Relaxed point defects in SnS (Cmcm)

Each is one defect in a periodic cell, named by the atoms that it adds and removes. Nearby atoms may have rearranged, and its site needn't be the most stable one. Unless it was free, the lattice is the bulk crystal's, which may come from another functional.

V in place of one Sn atom (S24Sn23V, charge +3), loosely relaxed in r2SCAN+rVV10:
48
Lattice="0 -11.5654 0 -6.0933 -5.7827 8.126 -6.0933 -5.7827 -8.126" pbc="T T T"
V -6.139 -15.1 -7.114
S -6.137 -12.968 -7.111
S -7.776 -15.553 -5.474
S -4.475 -15.464 -5.42
Sn -5.889 -7.198 -5.077
Sn -8.004 -13.048 -4.937
S -6.153 -9.788 -4.936
Sn -8.203 -10.187 -3.2
Sn -6.286 -15.946 -3.063
S -8.172 -19.243 -2.965
S -6.109 -13.382 -3.009
Sn -4.351 -10.231 -3.027
S -4 -7.683 -3.019
Sn -1.906 -7.268 -1.156
S -4.083 -4.055 -1.064
Sn -9.881 -18.734 -1.028
S -8.179 -15.562 -0.984
Sn -7.856 -12.975 -0.977
Sn -3.828 -13.032 -0.979
S -6.087 -9.791 -0.981
Sn -5.839 -7.22 -1.012
S -10.57 -21.241 -0.679
S -1.685 -9.776 -0.627
S -8.123 -19.177 1.01
Sn -6.381 -16.026 1.013
Sn -10.222 -15.842 1.02
S -6.02 -13.462 1.011
S -10.248 -13.309 1.008
Sn -8.504 -10.173 1.015
Sn -4.24 -10.174 1.017
S -4.047 -7.602 1.011
Sn -2.353 -4.443 1.015
S -1.969 -1.909 1.012
S -8.17 -15.561 3.009
Sn -7.853 -12.975 3.009
Sn -3.825 -13.03 3.014
S -6.095 -9.794 3.002
Sn -5.846 -7.225 3.041
Sn -9.885 -18.739 3.064
S -4.082 -4.051 3.095
S -8.17 -19.249 4.993
S -6.106 -13.382 5.03
Sn -4.36 -10.23 5.048
S -4.005 -7.683 5.038
Sn -6.274 -15.945 5.097
Sn -8.216 -10.193 5.231
S -6.152 -9.789 6.965
Sn -5.907 -7.199 7.11

V in place of one Sn atom (S24Sn23V, charge +1, atomic moments summing to 1.8 μB), relaxed in r2SCAN+rVV10:
48
Lattice="0 -11.5654 0 -6.0933 -5.7827 8.126 -6.0933 -5.7827 -8.126" pbc="T T T"
V -6.14 -15.31 -7.088
S -6.116 -13.017 -7.101
S -4.374 -15.558 -5.367
S -7.909 -15.486 -5.355
Sn -5.863 -7.202 -5.066
Sn -7.912 -12.944 -5.038
S -6.165 -9.779 -4.984
Sn -6.363 -15.956 -3.179
Sn -8.317 -10.154 -3.149
Sn -4.373 -10.229 -3.063
S -4.026 -7.681 -3.066
S -8.147 -19.19 -3.003
S -6.079 -13.398 -3.037
Sn -2.165 -4.429 -2.87
Sn -9.868 -18.714 -1.007
S -8.194 -15.545 -0.999
Sn -7.838 -12.987 -1.011
Sn -3.807 -13.001 -1.002
S -6.107 -9.765 -1.019
Sn -1.815 -7.275 -1.016
Sn -5.814 -7.205 -1.028
S -4.085 -4.003 -1.026
S -10.431 -21.242 -0.807
S -1.752 -9.811 -0.696
S -8.1 -19.217 1.013
Sn -6.389 -15.998 1.007
Sn -10.272 -15.893 1.022
S -6.043 -13.439 1.004
S -1.996 -13.437 1.023
S -10.22 -13.347 1
Sn -8.46 -10.211 0.966
Sn -4.28 -10.186 1.036
S -4.038 -7.618 1.01
Sn -2.355 -4.401 1.027
Sn -9.897 -18.809 3.033
S -8.178 -15.56 3.013
Sn -7.856 -12.997 3.042
Sn -3.809 -12.983 3.031
S -6.118 -9.764 3.036
Sn -5.833 -7.212 3.05
S -4.106 -3.983 3.069
S -8.158 -19.262 5.002
S -6.101 -13.395 5.061
Sn -4.365 -10.202 5.077
S -4.034 -7.658 5.083
Sn -6.284 -15.951 5.173
S -6.163 -9.781 7.023
Sn -5.857 -7.201 7.093

V in place of one Sn atom (S24Sn23V, charge -1, atomic moments summing to 3 μB), loosely relaxed in r2SCAN+rVV10:
48
Lattice="0 -11.5654 0 -6.0933 -5.7827 8.126 -6.0933 -5.7827 -8.126" pbc="T T T"
V -6.121 -15.515 -7.111
S -6.096 -13.109 -7.111
S -7.92 -15.529 -5.34
S -4.289 -15.532 -5.257
Sn -7.86 -12.962 -5.095
Sn -5.846 -7.189 -5.088
S -6.161 -9.81 -4.997
Sn -6.372 -15.969 -3.197
Sn -8.318 -10.173 -3.163
Sn -4.366 -10.195 -3.066
S -4.045 -7.626 -3.07
S -8.137 -19.174 -3.015
S -6.079 -13.399 -3.035
Sn -2.225 -4.392 -2.939
Sn -9.906 -18.757 -0.994
S -8.191 -15.561 -1.008
Sn -7.847 -12.991 -1.021
Sn -3.787 -12.967 -1.015
S -6.098 -9.77 -1.01
Sn -5.821 -7.207 -1.037
Sn -1.764 -7.184 -1.001
S -4.082 -3.973 -1.022
S -10.386 -21.314 -0.837
S -1.83 -9.75 -0.756
S -8.119 -19.197 1.011
Sn -10.362 -15.953 1.018
Sn -6.423 -15.993 1.011
S -10.202 -13.382 1.01
S -6.066 -13.431 1.012
S -1.986 -13.417 1.014
Sn -8.489 -10.215 1.011
Sn -4.228 -10.166 1.015
S -4.042 -7.586 1.012
Sn -2.352 -4.403 1.012
Sn -9.908 -18.758 3.025
S -8.186 -15.562 3.036
Sn -3.786 -12.967 3.048
S -6.104 -9.773 3.04
Sn -7.849 -12.994 3.052
Sn -5.821 -7.21 3.069
S -4.084 -3.973 3.054
S -8.137 -19.177 5.041
S -6.079 -13.398 5.056
Sn -4.37 -10.194 5.089
S -4.049 -7.624 5.097
Sn -6.363 -15.967 5.226
S -6.158 -9.811 7.026
Sn -5.857 -7.19 7.119

V in place of one Sn atom (S24Sn23V, atomic moments summing to 2.5 μB), loosely relaxed in r2SCAN+rVV10:
48
Lattice="0 -11.5654 0 -6.0933 -5.7827 8.126 -6.0933 -5.7827 -8.126" pbc="T T T"
V -6.138 -15.536 -7.112
S -6.086 -13.106 -7.111
S -7.946 -15.516 -5.307
S -4.296 -15.535 -5.267
Sn -7.867 -12.963 -5.115
Sn -5.835 -7.198 -5.064
S -6.166 -9.766 -5.011
Sn -6.37 -15.961 -3.186
Sn -8.341 -10.182 -3.153
S -6.074 -13.408 -3.052
Sn -4.369 -10.194 -3.051
S -4.039 -7.646 -3.08
S -8.135 -19.205 -3.008
Sn -2.242 -4.407 -2.93
Sn -9.892 -18.767 -0.995
S -8.195 -15.536 -0.993
Sn -7.827 -12.984 -1.026
Sn -3.793 -12.976 -1.012
S -6.105 -9.762 -1.01
Sn -5.81 -7.21 -1.027
Sn -1.779 -7.183 -0.974
S -4.088 -3.968 -1.021
S -10.389 -21.313 -0.838
S -1.849 -9.733 -0.798
S -8.112 -19.227 1.009
Sn -6.406 -15.992 1.011
Sn -10.332 -15.92 1.021
S -10.204 -13.359 1.008
S -6.052 -13.438 1.008
S -1.993 -13.428 1.013
Sn -8.462 -10.221 1.013
Sn -4.258 -10.165 1.014
S -4.031 -7.601 1.011
Sn -2.362 -4.398 1.018
Sn -9.895 -18.776 3.033
S -8.197 -15.537 3.015
S -6.101 -9.76 3.033
Sn -7.83 -12.983 3.057
Sn -3.794 -12.975 3.052
Sn -5.818 -7.207 3.06
S -4.09 -3.967 3.053
S -8.133 -19.213 5.031
S -6.077 -13.407 5.07
Sn -4.369 -10.189 5.083
S -4.049 -7.641 5.1
Sn -6.356 -15.96 5.211
S -6.171 -9.77 7.037
Sn -5.847 -7.203 7.097

V in place of one Sn atom (S24Sn23V, charge +2, atomic moments summing to 1 μB), loosely relaxed in r2SCAN+rVV10:
48
Lattice="0 -11.5654 0 -6.0933 -5.7827 8.126 -6.0933 -5.7827 -8.126" pbc="T T T"
V -6.138 -15.254 -7.113
S -6.12 -13.032 -7.111
S -7.881 -15.555 -5.376
S -4.402 -15.488 -5.358
Sn -5.882 -7.197 -5.069
Sn -7.972 -13.047 -4.975
S -6.163 -9.771 -4.945
Sn -8.218 -10.191 -3.214
Sn -6.307 -15.952 -3.145
S -8.179 -19.229 -2.963
S -6.102 -13.387 -3.024
Sn -4.346 -10.218 -3.032
S -3.996 -7.67 -3.029
Sn -1.874 -7.264 -1.117
Sn -9.897 -18.752 -1
S -8.193 -15.549 -0.958
Sn -7.836 -12.982 -1.002
Sn -3.823 -12.993 -0.98
S -6.091 -9.791 -1.012
Sn -5.834 -7.224 -1
S -4.084 -3.993 -1.044
S -10.499 -21.269 -0.738
S -1.787 -9.77 -0.726
S -8.114 -19.202 1.008
Sn -6.373 -15.998 1.011
Sn -10.206 -15.869 1.013
S -6.033 -13.432 1.01
S -10.25 -13.311 1.013
Sn -8.488 -10.202 1.013
Sn -4.24 -10.19 1.013
S -4.049 -7.62 1.014
Sn -2.353 -4.418 1.013
S -1.963 -1.866 1.011
Sn -9.898 -18.754 3.034
S -8.191 -15.549 2.981
Sn -7.834 -12.982 3.034
Sn -3.82 -12.993 3.019
S -6.094 -9.791 3.036
Sn -5.839 -7.223 3.032
S -4.081 -3.994 3.075
S -8.176 -19.232 4.993
S -6.1 -13.386 5.047
S -4 -7.672 5.044
Sn -4.354 -10.219 5.063
Sn -6.295 -15.953 5.172
Sn -8.224 -10.193 5.245
S -6.165 -9.776 6.974
Sn -5.896 -7.206 7.103

V in place of one Sn atom (S24Sn23V, charge +3), relaxed in HSE06:
48
Lattice="0 -11.5654 0 -6.0933 -5.7827 8.126 -6.0933 -5.7827 -8.126" pbc="T T T"
V -6.135 -15.09 -7.113
S -6.114 -12.992 -7.111
S -7.754 -15.548 -5.49
S -4.495 -15.458 -5.445
Sn -5.886 -7.212 -5.071
Sn -7.995 -13.067 -4.942
S -6.156 -9.791 -4.942
Sn -8.196 -10.181 -3.214
Sn -6.295 -15.926 -3.07
S -8.179 -19.243 -2.958
S -6.114 -13.37 -3.013
Sn -4.378 -10.225 -3.025
S -3.999 -7.695 -3.01
Sn -1.897 -7.285 -1.151
S -4.082 -4.044 -1.066
Sn -9.883 -18.747 -1.022
S -8.175 -15.558 -0.984
Sn -7.845 -12.98 -0.979
Sn -3.82 -13.035 -0.971
S -6.082 -9.791 -0.976
Sn -5.837 -7.226 -1.002
S -10.591 -21.235 -0.652
S -1.662 -9.768 -0.613
S -8.132 -19.177 1.011
Sn -6.379 -16.013 1.012
Sn -10.194 -15.845 1.018
S -6.025 -13.464 1.009
S -10.261 -13.321 1.01
Sn -8.521 -10.157 1.014
Sn -4.229 -10.157 1.015
S -4.062 -7.595 1.012
Sn -2.372 -4.443 1.015
S -1.961 -1.916 1.011
S -8.17 -15.558 3.008
Sn -7.843 -12.98 3.01
Sn -3.814 -13.035 3.008
S -6.09 -9.793 2.998
Sn -5.842 -7.229 3.033
Sn -9.887 -18.752 3.058
S -4.078 -4.044 3.098
S -8.177 -19.247 4.989
S -6.111 -13.37 5.036
Sn -4.386 -10.226 5.048
S -4.003 -7.695 5.027
Sn -6.283 -15.926 5.101
Sn -8.209 -10.185 5.245
S -6.157 -9.795 6.97
Sn -5.905 -7.216 7.106

V in place of one Sn atom (S24Sn23V, charge +2, atomic moments summing to 1.1 μB), loosely relaxed in HSE06:
48
Lattice="0 -11.5654 0 -6.0933 -5.7827 8.126 -6.0933 -5.7827 -8.126" pbc="T T T"
V -6.132 -15.265 -7.111
S -6.105 -12.991 -7.111
S -7.861 -15.545 -5.38
S -4.391 -15.501 -5.349
Sn -3.831 -12.984 -5.093
Sn -5.875 -7.222 -5.059
Sn -7.933 -13.026 -5.036
S -6.166 -9.79 -4.971
Sn -6.319 -15.93 -3.167
Sn -8.229 -10.174 -3.211
S -8.174 -19.222 -2.973
S -6.098 -13.371 -3.026
Sn -4.369 -10.219 -3.037
S -4.03 -7.68 -3.038
Sn -1.834 -7.238 -1.056
Sn -9.923 -18.766 -0.999
S -8.182 -15.546 -0.965
Sn -7.839 -12.99 -1.014
Sn -3.796 -13.014 -0.991
S -6.086 -9.797 -1.002
Sn -5.836 -7.235 -1.012
S -4.074 -4.002 -1.036
S -10.493 -21.284 -0.744
S -1.768 -9.759 -0.722
S -8.148 -19.207 1.011
Sn -6.373 -15.976 1.012
Sn -10.192 -15.861 1.015
S -6.05 -13.427 1.008
S -10.258 -13.316 1.013
Sn -8.499 -10.198 1.014
Sn -4.24 -10.182 1.014
S -4.053 -7.615 1.014
Sn -2.347 -4.406 1.012
S -1.969 -1.877 1.01
S -8.18 -15.546 2.99
Sn -7.838 -12.991 3.043
Sn -3.792 -13.011 3.027
S -6.093 -9.798 3.026
Sn -5.839 -7.235 3.046
S -4.069 -4.001 3.066
S -8.172 -19.225 5.002
S -6.094 -13.372 5.048
Sn -4.377 -10.215 5.065
S -4.035 -7.678 5.054
Sn -6.31 -15.931 5.194
Sn -8.239 -10.177 5.241
S -6.166 -9.796 7
Sn -5.892 -7.23 7.094

V in place of one Sn atom (S24Sn23V, charge +1, atomic moments summing to 1.8 μB), relaxed in HSE06:
48
Lattice="0 -11.5654 0 -6.0933 -5.7827 8.126 -6.0933 -5.7827 -8.126" pbc="T T T"
V -6.142 -15.303 -7.085
S -6.108 -13.023 -7.099
S -7.897 -15.484 -5.353
S -4.397 -15.545 -5.38
Sn -7.899 -12.953 -5.05
Sn -5.852 -7.22 -5.058
S -6.171 -9.784 -4.989
Sn -6.366 -15.948 -3.172
Sn -8.316 -10.148 -3.151
Sn -4.391 -10.22 -3.059
S -4.03 -7.687 -3.066
S -8.147 -19.19 -3.002
S -6.078 -13.404 -3.046
Sn -2.169 -4.419 -2.867
Sn -9.871 -18.728 -1.006
S -8.19 -15.549 -0.997
Sn -7.828 -13.001 -1.017
Sn -3.794 -13.009 -0.997
S -6.106 -9.758 -1.013
Sn -1.799 -7.264 -1.009
Sn -5.809 -7.207 -1.022
S -4.079 -3.997 -1.028
S -10.443 -21.247 -0.793
S -1.732 -9.79 -0.697
S -8.109 -19.218 1.013
Sn -6.399 -15.988 1.007
Sn -10.273 -15.897 1.024
S -1.995 -13.451 1.025
S -10.224 -13.359 0.998
S -6.044 -13.447 1
Sn -8.468 -10.2 0.972
Sn -4.285 -10.179 1.028
S -4.038 -7.62 1.012
Sn -2.373 -4.405 1.027
Sn -9.891 -18.805 3.033
S -8.186 -15.557 3.008
Sn -7.843 -13.001 3.045
Sn -3.797 -12.995 3.027
S -6.106 -9.759 3.027
Sn -5.828 -7.215 3.046
S -4.103 -3.983 3.073
S -8.156 -19.255 5.003
S -6.097 -13.392 5.066
Sn -4.371 -10.193 5.068
S -4.044 -7.658 5.086
Sn -6.301 -15.937 5.174
S -6.168 -9.783 7.021
Sn -5.853 -7.214 7.083

V in place of one Sn atom (S24Sn23V, atomic moments summing to 2.6 μB), relaxed in HSE06:
48
Lattice="0 -11.5654 0 -6.0933 -5.7827 8.126 -6.0933 -5.7827 -8.126" pbc="T T T"
V -6.129 -15.48 -7.112
S -6.09 -13.062 -7.111
S -7.946 -15.512 -5.3
S -4.283 -15.536 -5.257
Sn -7.848 -12.973 -5.119
Sn -5.83 -7.21 -5.062
S -6.162 -9.767 -5.014
Sn -6.381 -15.953 -3.183
Sn -8.352 -10.178 -3.157
S -4.049 -7.65 -3.082
S -8.14 -19.213 -3.003
S -6.068 -13.413 -3.048
Sn -4.373 -10.19 -3.049
Sn -2.254 -4.403 -2.93
Sn -9.894 -18.78 -0.99
S -8.191 -15.534 -1
Sn -7.821 -12.993 -1.026
Sn -3.778 -12.985 -1.01
S -6.098 -9.75 -1.01
Sn -5.81 -7.206 -1.029
Sn -1.758 -7.192 -0.971
S -4.092 -3.966 -1.025
S -10.377 -21.312 -0.845
S -1.853 -9.73 -0.802
S -8.109 -19.232 1.009
Sn -6.425 -15.983 1.012
Sn -10.351 -15.924 1.022
S -10.2 -13.376 1.008
S -6.051 -13.445 1.008
S -2.003 -13.441 1.013
Sn -8.474 -10.216 1.014
Sn -4.267 -10.16 1.015
S -4.028 -7.605 1.01
Sn -2.369 -4.398 1.016
Sn -9.896 -18.789 3.026
S -8.191 -15.536 3.022
Sn -3.779 -12.983 3.05
S -6.1 -9.75 3.034
Sn -7.823 -12.995 3.058
Sn -5.814 -7.206 3.063
S -4.095 -3.964 3.055
S -8.137 -19.22 5.025
S -6.069 -13.411 5.065
Sn -4.376 -10.186 5.079
S -4.056 -7.646 5.103
Sn -6.372 -15.951 5.211
S -6.165 -9.771 7.042
Sn -5.843 -7.215 7.093
